Relaxed structures from a DFT study of the In vacancy at the perfect screw dislocation in InP (F-43m)

They can include metastable forms and reference structures, such as a clean host or a free molecule. Learned potentials proposed many of the starting structures, and made any amorphous part.

The defect in the perfect supercell (In287P288, charge +1), relaxed in r2SCAN:
575
Lattice="21.7031 -20.4618 0 21.7031 20.4618 0 0 0 16.707" pbc="T T T"
P 12.059 -11.092 0
In 9.64 -6.822 0
P 38.502 -4.39 0.01
P 9.64 -4.263 -0.001
In 4.816 -3.408 0.001
P 40.959 -0.908 -0.001
P 4.821 -0.848 -0.001
P 14.465 2.571 0
P 21.7 2.56 0.004
In 16.874 3.427 0.003
In 24.112 3.411 -0.001
P 16.876 5.995 0.014
P 24.113 5.969 0.011
P 31.352 5.952 -0.001
In 19.296 6.827 0.019
In 26.526 6.819 0.003
In 12.095 6.891 0.001
P 19.283 9.384 0.03
P 26.524 9.377 0.01
P 12.139 9.491 0.004
In 21.699 10.225 0.021
In 28.938 10.227 0.004
P 21.675 12.783 0.018
P 28.929 12.785 0.004
In 24.096 13.64 0.008
P 24.102 16.198 0.004
In 19.231 16.985 0.006
In 14.53 10.452 0.164
In 16.618 13.49 0.185
In 35.304 -7.041 1.859
P 32.753 -7.667 1.993
In 27.792 -6.822 2.038
P 35.024 -4.436 1.999
In 32.575 -0.058 2.041
In 20.497 -17.057 2.085
P 20.503 -14.498 2.083
P 27.742 -14.487 2.081
In 15.676 -13.65 2.084
In 22.915 -13.64 2.082
P 15.677 -11.091 2.085
P 22.923 -11.081 2.078
P 30.165 -11.073 2.076
In 18.088 -10.233 2.083
In 25.336 -10.226 2.074
In 32.566 -10.211 2.083
P 10.846 -7.676 2.09
P 18.089 -7.674 2.083
P 25.368 -7.668 2.059
In 13.259 -6.822 2.086
In 20.501 -6.818 2.078
P 6.02 -4.264 2.089
P 13.257 -4.262 2.085
P 20.492 -4.259 2.081
P 27.739 -4.266 2.057
In 8.433 -3.409 2.087
In 15.668 -3.407 2.083
In 22.903 -3.408 2.075
In 30.145 -3.413 2.051
In 37.367 -3.425 2.083
P 1.194 -0.857 2.086
P 30.148 -0.861 2.059
P 37.376 -0.874 2.08
P 8.435 -0.849 2.085
P 15.668 -0.847 2.085
P 22.903 -0.85 2.083
In 3.609 -0.001 2.085
In 10.846 0.007 2.084
In 18.078 0.01 2.086
In 25.313 0.003 2.076
In 39.786 -0.014 2.088
P 32.566 2.509 2.064
P 39.789 2.543 2.084
P 3.616 2.558 2.084
P 10.849 2.57 2.083
P 18.077 2.572 2.093
P 25.316 2.56 2.087
In 6.028 3.415 2.084
In 13.258 3.424 2.086
In 20.493 3.412 2.094
In 27.728 3.41 2.08
In 34.967 3.391 2.078
P 13.262 5.99 2.089
P 20.494 5.971 2.107
P 27.73 5.967 2.092
P 34.968 5.95 2.083
In 8.45 6.829 2.086
In 15.672 6.825 2.105
In 22.908 6.82 2.101
In 30.145 6.812 2.086
P 22.905 9.379 2.109
P 30.143 9.371 2.092
In 25.318 10.231 2.099
In 32.555 10.226 2.089
P 25.304 12.789 2.097
In 20.486 13.639 2.108
In 27.721 13.639 2.092
P 20.476 16.19 2.093
In 22.893 17.049 2.089
P 15.701 9.393 2.164
In 18.118 10.214 2.151
P 18.076 12.763 2.159
P 29.012 -7.67 4.121
In 24.137 -6.821 4.146
In 31.447 -6.829 4.077
P 31.37 -4.278 4.12
In 33.799 -3.494 4.083
In 26.526 -3.411 4.145
P 33.782 -0.921 4.125
In 28.938 -0.002 4.147
P 21.704 -17.905 4.174
In 24.116 -17.05 4.173
P 16.884 -14.501 4.172
P 24.121 -14.491 4.171
In 19.296 -13.643 4.171
In 26.532 -13.638 4.169
P 12.059 -11.091 4.176
P 19.299 -11.084 4.17
P 26.54 -11.079 4.164
In 14.471 -10.235 4.174
In 21.711 -10.228 4.166
In 28.951 -10.226 4.161
P 14.468 -7.675 4.175
P 21.72 -7.67 4.161
In 9.637 -6.824 4.179
In 16.881 -6.82 4.172
P 9.638 -4.264 4.176
P 16.874 -4.26 4.172
P 24.116 -4.263 4.158
P 38.583 -4.279 4.172
In 4.813 -3.413 4.177
In 12.05 -3.41 4.174
In 19.284 -3.403 4.17
P 4.815 -0.855 4.174
P 26.526 -0.854 4.158
P 40.994 -0.858 4.177
P 12.05 -0.849 4.173
P 19.282 -0.842 4.177
In -0.001 0 4.177
In 7.227 -0.001 4.174
In 14.461 0.006 4.173
In 21.696 0.004 4.173
In 36.173 -0.014 4.165
P 36.174 2.543 4.167
P 7.231 2.558 4.173
P 14.462 2.567 4.174
P 21.696 2.562 4.184
P 28.939 2.554 4.163
In 9.641 3.41 4.175
In 16.873 3.419 4.186
In 24.109 3.412 4.178
In 31.357 3.387 4.151
In 38.585 3.403 4.171
P 31.354 5.948 4.168
P 9.647 5.97 4.174
P 16.876 5.981 4.2
P 24.11 5.971 4.191
In 12.055 6.826 4.183
In 19.295 6.811 4.204
In 26.523 6.822 4.181
In 33.763 6.812 4.171
P 12.07 9.382 4.17
P 19.307 9.366 4.234
P 26.52 9.38 4.189
In 21.713 10.229 4.206
In 28.936 10.226 4.182
P 14.503 12.766 4.189
P 21.687 12.786 4.202
P 28.925 12.785 4.184
In 24.103 13.639 4.19
P 24.101 16.197 4.178
In 19.285 17.048 4.187
In 14.487 10.222 4.253
In 16.9 13.623 4.255
In 25.327 -10.23 6.25
P 25.346 -7.672 6.233
P 32.568 -7.681 6.212
In 27.761 -6.821 6.204
P 27.739 -4.265 6.227
P 34.977 -4.273 6.215
In 22.905 -3.41 6.247
In 30.149 -3.415 6.207
P 30.148 -0.86 6.229
In 25.317 0 6.248
In 32.565 -0.026 6.209
P 32.564 2.534 6.239
In 10.853 10.223 6.249
In 20.5 -17.05 6.262
P 20.502 -14.493 6.261
P 27.731 -14.495 6.26
In 15.679 -13.644 6.261
In 22.913 -13.639 6.259
P 15.68 -11.085 6.262
P 22.916 -11.081 6.255
P 30.147 -11.085 6.252
In 18.093 -10.23 6.26
P 10.845 -7.677 6.267
P 18.095 -7.671 6.258
In 13.259 -6.822 6.264
In 20.508 -6.818 6.252
In 34.969 -6.822 6.25
P 6.017 -4.267 6.267
P 13.256 -4.262 6.263
P 20.494 -4.258 6.256
In 8.431 -3.414 6.265
In 15.668 -3.407 6.261
In 37.386 -3.411 6.252
P 1.203 -0.853 6.266
P 8.431 -0.855 6.263
P 22.905 -0.851 6.258
P 37.381 -0.857 6.256
P 15.666 -0.846 6.263
In 3.615 -0.001 6.264
In 10.843 -0.003 6.263
In 18.076 0.012 6.268
In 39.791 0.002 6.262
P 3.615 2.557 6.263
P 10.845 2.557 6.263
P 18.073 2.574 6.282
P 25.319 2.558 6.262
P 39.792 2.557 6.262
In 6.026 3.408 6.262
In 13.256 3.409 6.266
In 20.491 3.411 6.277
In 27.731 3.411 6.253
In 34.97 3.404 6.254
P 13.26 5.968 6.269
P 20.492 5.969 6.297
P 27.731 5.967 6.266
P 34.971 5.961 6.26
In 8.437 6.818 6.259
In 15.672 6.814 6.298
In 22.905 6.822 6.283
In 30.149 6.807 6.26
P 15.682 9.369 6.334
P 22.905 9.38 6.299
P 30.144 9.368 6.268
In 18.091 10.226 6.312
In 25.318 10.231 6.282
In 32.555 10.225 6.266
P 18.097 12.782 6.339
P 25.299 12.789 6.287
In 20.502 13.642 6.303
In 27.717 13.636 6.275
P 20.494 16.197 6.273
In 22.906 17.052 6.27
P 24.114 -14.494 8.349
In 26.524 -13.643 8.347
P 19.3 -11.082 8.349
P 26.526 -11.085 8.342
In 21.712 -10.229 8.347
In 28.933 -10.233 8.334
P 21.72 -7.67 8.341
P 28.93 -7.675 8.314
In 16.884 -6.819 8.348
In 24.135 -6.821 8.329
In 31.327 -6.813 8.271
P 16.876 -4.259 8.349
P 24.114 -4.264 8.333
P 31.342 -4.259 8.303
P 38.582 -4.262 8.348
In 19.287 -3.403 8.347
In 26.522 -3.412 8.315
In 33.745 -3.393 8.274
P 26.528 -0.855 8.332
P 33.76 -0.846 8.317
In 21.699 0.001 8.349
In 28.938 0.002 8.317
In 36.173 0.003 8.337
P 28.94 2.556 8.338
P 36.176 2.557 8.346
In 31.359 3.39 8.335
In 38.587 3.412 8.35
P 9.642 5.966 8.348
P 31.356 5.951 8.348
P 12.054 9.377 8.344
P 21.702 -17.904 8.351
In 24.114 -17.052 8.351
P 16.886 -14.494 8.351
In 19.298 -13.639 8.35
P 12.061 -11.091 8.354
In 14.473 -10.234 8.352
P 14.471 -7.674 8.351
In 9.636 -6.825 8.357
P 9.636 -4.266 8.354
In 4.814 -3.415 8.357
In 12.049 -3.411 8.352
P 4.815 -0.856 8.355
P 12.05 -0.851 8.353
P 40.993 -0.853 8.351
P 19.283 -0.842 8.356
In -0.001 0.001 8.353
In 7.227 -0.004 8.353
In 14.461 0.004 8.353
P 7.229 2.555 8.351
P 14.462 2.565 8.357
P 21.699 2.56 8.363
In 9.64 3.407 8.351
In 16.869 3.429 8.376
In 24.112 3.41 8.354
P 16.864 5.994 8.404
P 24.112 5.969 8.368
In 12.05 6.818 8.353
In 19.284 6.825 8.385
In 26.526 6.819 8.358
In 33.766 6.812 8.351
P 19.28 9.384 8.408
P 26.523 9.377 8.369
In 14.457 10.239 8.4
In 21.695 10.234 8.387
In 28.938 10.223 8.359
P 14.458 12.795 8.369
P 21.672 12.791 8.409
P 28.924 12.783 8.364
In 16.868 13.647 8.404
In 24.092 13.639 8.382
P 24.103 16.196 8.361
In 19.291 17.055 8.356
In 20.5 -17.051 10.44
P 20.502 -14.494 10.44
P 27.729 -14.495 10.437
In 15.679 -13.647 10.441
In 22.914 -13.64 10.44
P 15.68 -11.088 10.441
P 22.919 -11.082 10.438
P 30.136 -11.085 10.426
In 10.854 -10.236 10.442
In 18.091 -10.232 10.438
In 25.331 -10.23 10.435
In 32.537 -10.231 10.412
P 10.849 -7.677 10.443
P 18.094 -7.673 10.436
P 25.334 -7.673 10.428
P 32.522 -7.674 10.361
In 13.262 -6.822 10.44
In 20.508 -6.82 10.431
In 27.743 -6.818 10.414
In 34.895 -6.772 10.399
P 6.017 -4.267 10.448
P 13.258 -4.261 10.44
P 20.496 -4.26 10.433
P 27.718 -4.262 10.409
P 34.954 -4.234 10.363
In 8.431 -3.413 10.444
In 15.67 -3.406 10.439
In 22.908 -3.412 10.426
In 30.113 -3.39 10.373
In 37.371 -3.398 10.417
P 1.196 -0.857 10.444
P 8.433 -0.853 10.443
P 22.908 -0.854 10.434
P 15.668 -0.845 10.442
P 30.137 -0.842 10.411
P 37.376 -0.849 10.43
In 3.609 -0.003 10.443
In 10.844 0.003 10.442
In 18.077 0.015 10.447
In 25.32 -0.002 10.424
In 32.556 -0.015 10.418
In 39.789 0.002 10.436
P 32.56 2.542 10.432
P 3.612 2.555 10.441
P 10.847 2.564 10.442
P 25.322 2.555 10.438
P 39.79 2.557 10.439
In 6.024 3.408 10.439
In 13.257 3.419 10.444
In 27.734 3.407 10.431
In 34.971 3.398 10.439
P 13.258 5.982 10.446
P 27.734 5.964 10.443
P 34.971 5.957 10.442
In 8.434 6.818 10.433
In 30.15 6.808 10.438
P 30.147 9.368 10.445
In 22.896 17.048 10.448
P 18.074 2.58 10.464
In 20.493 3.415 10.453
P 20.49 5.974 10.47
In 22.905 6.822 10.459
In 15.653 6.872 10.49
P 22.9 9.381 10.473
P 15.634 9.451 10.534
In 18.067 10.243 10.489
In 25.315 10.23 10.458
P 18.001 12.8 10.54
P 25.293 12.788 10.472
In 20.44 13.64 10.496
In 27.714 13.636 10.455
P 20.48 16.195 10.45
In 31.355 -6.771 12.43
In 33.715 -3.438 12.434
P 21.701 -17.908 12.53
In 24.114 -17.051 12.53
P 16.882 -14.507 12.53
P 24.122 -14.492 12.529
In 19.293 -13.647 12.529
In 26.534 -13.636 12.528
P 12.06 -11.091 12.531
P 19.297 -11.088 12.528
P 26.546 -11.077 12.526
In 14.472 -10.234 12.529
In 21.708 -10.232 12.525
In 28.957 -10.222 12.522
P 14.47 -7.675 12.528
P 21.714 -7.673 12.523
P 28.965 -7.665 12.51
In 9.641 -6.823 12.532
In 16.883 -6.82 12.525
In 24.127 -6.821 12.519
P 9.64 -4.263 12.531
P 16.877 -4.261 12.526
P 24.112 -4.264 12.516
P 38.561 -4.261 12.514
P 31.305 -4.234 12.469
In 4.809 -3.415 12.535
In 12.052 -3.407 12.529
In 19.288 -3.407 12.522
In 26.519 -3.408 12.505
P 4.813 -0.855 12.532
P 26.523 -0.853 12.515
P 33.761 -0.887 12.514
P 40.981 -0.86 12.529
P 12.053 -0.845 12.53
P 19.287 -0.846 12.529
In 7.226 0.001 12.53
In 14.464 0.011 12.531
In 21.701 0 12.524
In 28.932 0.002 12.507
In 36.169 -0.026 12.525
In 43.397 -0.003 12.532
P 36.172 2.532 12.53
P 7.231 2.562 12.529
P 14.463 2.576 12.535
P 21.702 2.559 12.535
P 28.938 2.556 12.521
In 9.641 3.418 12.529
In 24.115 3.408 12.528
In 31.354 3.395 12.523
In 38.582 3.396 12.531
P 9.644 5.981 12.526
P 24.116 5.966 12.54
P 31.354 5.953 12.53
In 12.051 6.829 12.528
In 26.529 6.818 12.533
In 33.764 6.813 12.529
P 12.044 9.395 12.509
P 26.525 9.375 12.541
In 28.94 10.224 12.534
P 28.931 12.783 12.537
P 24.094 16.194 12.54
In 19.279 17.05 12.533
In 16.866 3.45 12.551
P 16.857 6.024 12.58
In 19.285 6.831 12.558
P 19.274 9.39 12.572
In 21.691 10.234 12.56
In 14.41 10.316 12.627
P 21.636 12.791 12.59
In 24.068 13.637 12.558
In 16.782 13.662 12.637
P 14.242 12.947 12.655
P 32.777 -7.515 14.471
P 34.925 -6.797 14.546
P 34.89 -4.532 14.475
In 20.482 -17.074 14.618
P 20.495 -14.512 14.617
P 27.764 -14.464 14.615
In 15.676 -13.649 14.617
In 22.907 -13.648 14.616
P 15.677 -11.09 14.617
P 22.917 -11.087 14.613
P 30.22 -11.01 14.61
In 10.853 -10.236 14.619
In 18.089 -10.233 14.615
In 25.329 -10.231 14.611
P 10.849 -7.676 14.62
P 18.09 -7.674 14.614
P 25.346 -7.672 14.607
In 13.262 -6.821 14.616
In 20.502 -6.82 14.611
In 27.758 -6.816 14.601
P 6.02 -4.264 14.621
P 13.259 -4.261 14.616
P 20.494 -4.261 14.611
P 27.725 -4.262 14.595
In 37.33 -3.531 14.614
In 8.434 -3.408 14.619
In 15.67 -3.407 14.614
In 22.905 -3.41 14.606
In 30.127 -3.402 14.584
P 37.333 -0.955 14.614
P 1.194 -0.859 14.62
P 22.905 -0.852 14.612
P 30.138 -0.852 14.597
P 8.437 -0.847 14.617
P 15.67 -0.845 14.616
In 39.751 -0.055 14.619
In 3.61 0.003 14.62
In 10.848 0.011 14.618
In 18.08 0.01 14.616
In 25.316 0 14.605
In 32.557 -0.031 14.603
P 32.56 2.528 14.612
P 39.772 2.512 14.618
P 3.624 2.565 14.617
P 10.852 2.575 14.617
P 18.08 2.573 14.624
P 25.319 2.557 14.617
In 6.037 3.431 14.617
In 13.261 3.432 14.623
In 20.496 3.413 14.624
In 27.73 3.409 14.611
In 34.967 3.396 14.614
P 13.261 6.002 14.622
P 20.496 5.972 14.637
P 27.733 5.966 14.621
P 34.968 5.953 14.617
In 22.91 6.819 14.629
In 30.147 6.811 14.618
In 8.474 6.872 14.616
P 22.905 9.377 14.639
P 30.145 9.37 14.623
In 25.318 10.228 14.63
In 10.944 10.314 14.606
P 25.304 12.786 14.63
In 27.721 13.638 14.623
P 20.463 16.187 14.627
In 22.887 17.044 14.628
In 15.649 6.902 14.67
P 15.625 9.506 14.726
In 18.072 10.247 14.655
In 20.398 13.635 14.681
P 17.931 12.797 14.75
P 21.693 -17.926 16.704
In 24.107 -17.059 16.703
P 16.881 -14.511 16.703
P 24.122 -14.497 16.701
In 19.292 -13.649 16.703
In 26.535 -13.636 16.7
P 19.297 -11.089 16.702
P 26.553 -11.075 16.694
In 14.47 -10.235 16.705
In 21.708 -10.232 16.7
In 28.964 -10.218 16.693
P 14.468 -7.676 16.705
P 21.715 -7.672 16.698
P 29.047 -7.661 16.654
In 16.88 -6.82 16.702
In 24.128 -6.82 16.693
In 31.48 -6.806 16.658
P 16.875 -4.261 16.702
P 24.112 -4.263 16.693
P 31.349 -4.266 16.661
In 33.787 -3.54 16.659
In 12.052 -3.408 16.704
In 19.286 -3.405 16.699
In 26.52 -3.407 16.686
P 33.783 -0.962 16.656
P 26.521 -0.852 16.694
P 12.053 -0.847 16.704
P 19.285 -0.845 16.704
In 7.234 0.014 16.704
In 14.463 0.008 16.704
In 21.698 0.002 16.701
In 28.931 0 16.688
In 36.167 -0.034 16.697
P 36.17 2.524 16.697
P 7.246 2.578 16.704
P 28.936 2.555 16.699
In 9.658 3.445 16.703
In 31.353 3.393 16.698
In 38.58 3.392 16.703
P 9.681 6.019 16.703
In 33.762 6.812 16.705
In 21.674 20.435 16.705
